Relaxed structures from a DFT study of a free-standing (100) film of 6 cation layers cut from polar orthorhombic (Pca21) ZrO2; polar axis c, with 1 NH3 taken up on each face per 26 Å² cell

They can include metastable forms, forms that only their symmetry keeps from distorting, and reference structures, such as a clean host or a free molecule. Many lattices were held, and may come from another functional. Learned potentials proposed many of the starting structures, and made any amorphous part.

A film (6 H, 2 N, 24 O and 12 Zr atoms), relaxed in r2SCAN+rVV10:
44
Lattice="5.0622 0 0 0 5.0847 0 0 0 31.7" pbc="T T F"
H 2.469 0.338 7.01
H 3.492 4.225 7.427
N 2.812 4.879 7.793
H 0.97 1.179 8.209
O 2.177 2.284 8.224
O 0.278 0.492 8.409
Zr 1.385 3.83 9.162
Zr 3.59 1.287 9.32
O 4.616 3.118 9.701
O 2.321 0.031 10.486
O 2.362 2.574 10.769
O 4.73 0.54 11.124
Zr 3.731 3.839 11.709
Zr 1.342 1.252 12.053
O 0.335 3.084 12.55
O 2.725 5.061 13.094
O 2.699 2.523 13.352
O 0.337 0.53 13.811
Zr 1.349 3.79 14.367
Zr 3.707 1.249 14.689
O 4.718 3.071 15.229
O 2.341 5.065 15.727
O 2.341 2.523 15.973
O 4.718 0.529 16.47
Zr 3.707 3.792 17.01
Zr 1.349 1.248 17.333
O 0.337 3.073 17.889
O 2.7 5.066 18.347
O 2.725 2.519 18.605
O 0.335 0.542 19.15
Zr 1.343 3.795 19.646
Zr 3.732 1.298 19.99
O 4.731 3.083 20.576
O 2.363 0.032 20.931
O 2.322 2.574 21.213
O 4.617 0.576 21.998
Zr 3.591 3.83 22.379
Zr 1.386 1.289 22.537
O 0.279 3.035 23.291
H 0.971 3.722 23.492
O 2.177 4.828 23.476
N 2.812 2.338 23.907
H 3.493 1.684 24.272
H 2.469 2.881 24.69

A film (6 H, 2 N, 24 O and 12 Zr atoms), relaxed in r2SCAN+rVV10:
44
Lattice="5.0622 0 0 0 5.0847 0 0 0 31.7" pbc="T T F"
H 2.488 0.365 7
H 3.513 4.252 7.416
N 2.832 4.906 7.783
H 0.991 1.204 8.198
O 2.198 2.311 8.214
O 0.299 0.518 8.399
Zr 1.406 3.856 9.154
Zr 3.611 1.312 9.311
O 4.637 3.143 9.692
O 2.343 0.056 10.478
O 2.384 2.6 10.759
O 4.753 0.565 11.114
Zr 3.754 3.864 11.7
Zr 1.364 1.277 12.045
O 0.358 3.109 12.541
O 2.748 0.002 13.085
O 2.723 2.548 13.344
O 0.36 0.554 13.801
Zr 1.375 3.815 14.359
Zr 3.729 1.273 14.68
O 4.745 3.094 15.222
O 2.366 0.004 15.718
O 2.368 2.546 15.966
O 4.744 0.552 16.458
Zr 3.738 3.814 17.001
Zr 1.369 1.277 17.325
O 0.365 3.095 17.883
O 2.726 0.009 18.336
O 2.756 2.546 18.6
O 0.35 0.551 19.135
Zr 1.39 3.834 19.643
Zr 3.739 1.299 19.979
O 4.801 3.06 20.586
O 2.375 0.069 20.927
O 2.393 2.618 21.2
O 4.633 0.572 21.992
Zr 3.732 3.813 22.374
Zr 1.347 1.452 22.512
O 0.316 3.049 23.231
H 1.407 4.163 23.539
O 2.127 4.868 23.519
N 2.849 2.366 23.898
H 3.543 1.721 24.254
H 2.453 2.843 24.7
